Relaxed point defects in Tm2TiO5 (Pnma)

Each is one defect in a periodic cell, named by the atoms that it adds and removes. Nearby atoms may have rearranged, and its site needn't be the most stable one. Unless it was free, the lattice is the bulk crystal's, which may come from another functional.

One interstitial O atom (O61Ti12Tm24, charge -1, atomic moments summing to 0.9 μB), loosely relaxed in HSE06:
97
Lattice="10.1788 0 0 0 10.8595 0 0 0 11.119" pbc="T T T"
O 2.358 0.88 0.525
O 2.309 4.511 0.517
O 2.307 8.129 0.527
Tm 3.7 2.688 0.627
Tm 3.721 6.313 0.637
Tm 3.73 9.941 0.639
O 5.063 0.892 1.186
O 5.051 4.517 1.184
O 5.065 8.122 1.184
O 7.791 0.902 1.281
Ti 8.462 2.708 1.304
O 7.783 4.515 1.284
Ti 8.463 6.33 1.314
O 7.818 8.136 1.293
Ti 8.474 9.965 1.302
O 0 2.707 1.73
O 0.008 6.319 1.703
O 10.161 9.916 1.875
Tm 1.237 0.88 2.526
Tm 1.241 4.512 2.51
Tm 1.24 8.132 2.524
O 2.534 2.697 2.576
O 2.544 6.315 2.571
O 2.548 9.942 2.578
O 7.607 2.707 2.998
O 7.617 6.323 3.009
O 7.604 9.954 2.989
Tm 6.316 0.897 3.076
Tm 6.315 4.514 3.067
Tm 6.331 8.141 3.072
O 5.077 2.7 3.889
O 5.095 6.323 3.876
O 5.086 9.952 3.89
O 2.681 0.891 4.315
Ti 3.351 2.685 4.29
O 2.697 4.507 4.303
Ti 3.373 6.323 4.272
O 2.7 8.133 4.302
Ti 3.359 9.959 4.292
O 10.146 0.903 4.445
O 10.139 4.551 4.36
O 10.149 8.108 4.398
Tm 8.814 2.719 4.92
Tm 8.817 6.331 4.936
Tm 8.828 9.946 4.93
O 7.406 0.902 5.058
O 7.389 4.524 5.053
O 7.406 8.146 5.056
O 2.784 2.691 6.103
O 2.825 6.321 6.077
O 2.792 9.947 6.095
Tm 1.387 4.525 6.184
Tm 1.39 8.132 6.2
Tm 1.318 0.9 6.369
O 0.023 2.835 6.654
O 0.066 6.318 6.733
O 0.046 9.862 6.713
O 7.501 2.717 6.839
O 7.525 6.336 6.832
O 7.513 9.957 6.839
Ti 6.857 0.888 6.879
Ti 6.828 4.528 6.862
Ti 6.864 8.152 6.883
O 5.107 4.52 7.247
O 5.138 0.89 7.257
O 5.14 8.118 7.277
Tm 3.87 2.685 8.086
O 2.579 4.507 8.131
Tm 3.884 6.314 8.071
O 2.589 8.118 8.123
Tm 3.915 9.929 8.073
O 2.69 0.86 8.171
O 7.67 0.903 8.597
Tm 8.953 2.74 8.578
O 7.635 4.547 8.569
Tm 8.974 6.335 8.624
O 7.693 8.149 8.578
O 0.2 1.076 8.657
Tm 9.044 9.987 8.718
O 0.014 4.524 9.423
O 0.042 8.087 9.425
Ti 1.694 0.804 9.844
Ti 1.738 4.486 9.823
Ti 1.762 8.116 9.83
O 2.494 9.908 9.848
O 2.362 2.683 9.867
O 2.435 6.313 9.861
O 5.139 2.711 9.967
O 5.15 6.305 9.961
O 5.159 9.942 9.965
O 0.048 0.083 10.487
Tm 6.48 0.886 10.506
Tm 6.481 4.516 10.508
Tm 6.484 8.133 10.507
O 7.918 2.711 10.611
O 7.897 6.323 10.627
O 7.793 9.917 10.643

One interstitial O atom (O61Ti12Tm24, charge -2), relaxed in HSE06:
97
Lattice="10.1788 0 0 0 10.8595 0 0 0 11.119" pbc="T T T"
O 2.263 0.879 0.529
O 2.285 4.526 0.532
O 2.261 8.168 0.527
Tm 3.659 2.697 0.596
Tm 3.659 6.354 0.596
Tm 3.782 9.954 0.696
O 5.052 0.908 1.195
O 5.023 4.527 1.18
O 5.052 8.142 1.196
O 7.8 0.908 1.31
Ti 8.447 2.722 1.317
O 7.757 4.527 1.287
Ti 8.447 6.33 1.318
O 7.799 8.143 1.31
Ti 8.469 9.956 1.357
O 10.166 2.715 1.729
O 10.166 6.335 1.732
O 10.137 9.956 1.95
Tm 1.23 0.896 2.542
Tm 1.239 4.525 2.511
Tm 1.231 8.155 2.545
O 2.53 2.71 2.58
O 2.53 6.341 2.581
O 2.541 9.955 2.592
O 7.581 2.726 3.004
O 7.58 6.325 3.004
O 7.562 9.956 3.016
Tm 6.303 0.912 3.091
Tm 6.279 4.526 3.067
Tm 6.303 8.139 3.092
O 5.066 2.707 3.902
O 5.065 6.343 3.903
O 5.065 9.957 3.901
O 2.663 0.904 4.328
Ti 3.342 2.701 4.296
O 2.683 4.526 4.312
O 10.119 4.525 4.337
Ti 3.341 6.351 4.298
O 2.665 8.146 4.329
Ti 3.339 9.954 4.315
O 10.127 0.925 4.426
O 10.128 8.127 4.432
Tm 8.798 2.728 4.927
Tm 8.798 6.323 4.926
Tm 8.812 9.956 4.937
O 7.36 4.527 5.05
O 7.4 0.918 5.055
O 7.4 8.135 5.055
O 2.791 2.702 6.104
O 2.787 6.348 6.106
O 2.796 9.955 6.103
Tm 1.37 4.524 6.184
Tm 1.335 0.917 6.313
Tm 1.326 8.132 6.332
O 0.032 2.797 6.659
O 0.03 6.244 6.656
O 0.041 9.962 6.706
O 7.505 2.724 6.83
O 7.506 6.328 6.83
O 7.466 9.956 6.807
Ti 6.858 0.899 6.892
Ti 6.795 4.526 6.874
Ti 6.86 8.153 6.892
O 5.132 0.941 7.263
O 5.079 4.528 7.27
O 5.134 8.113 7.262
Tm 3.823 2.69 8.12
O 2.557 4.525 8.115
Tm 3.826 6.359 8.12
Tm 4.005 9.957 8.051
O 2.614 0.837 8.158
O 2.626 8.214 8.159
O 7.673 0.895 8.588
Tm 8.965 2.742 8.585
O 7.585 4.527 8.58
Tm 8.967 6.312 8.584
O 7.675 8.156 8.59
Tm 9.149 9.956 8.753
O 0.136 7.925 8.922
O 0.121 1.13 8.963
O 0 4.528 9.399
Ti 1.668 0.656 9.839
Ti 1.729 4.526 9.817
Ti 1.67 8.398 9.836
O 2.392 2.708 9.866
O 2.391 6.34 9.864
O 2.875 9.956 9.875
O 5.154 2.713 9.974
O 5.155 6.338 9.975
O 5.354 9.957 9.956
O 0.573 9.949 10.224
Tm 6.516 0.892 10.502
Tm 6.457 4.526 10.51
Tm 6.516 8.16 10.502
O 7.926 2.719 10.629
O 7.93 6.334 10.628
O 7.946 9.957 10.673
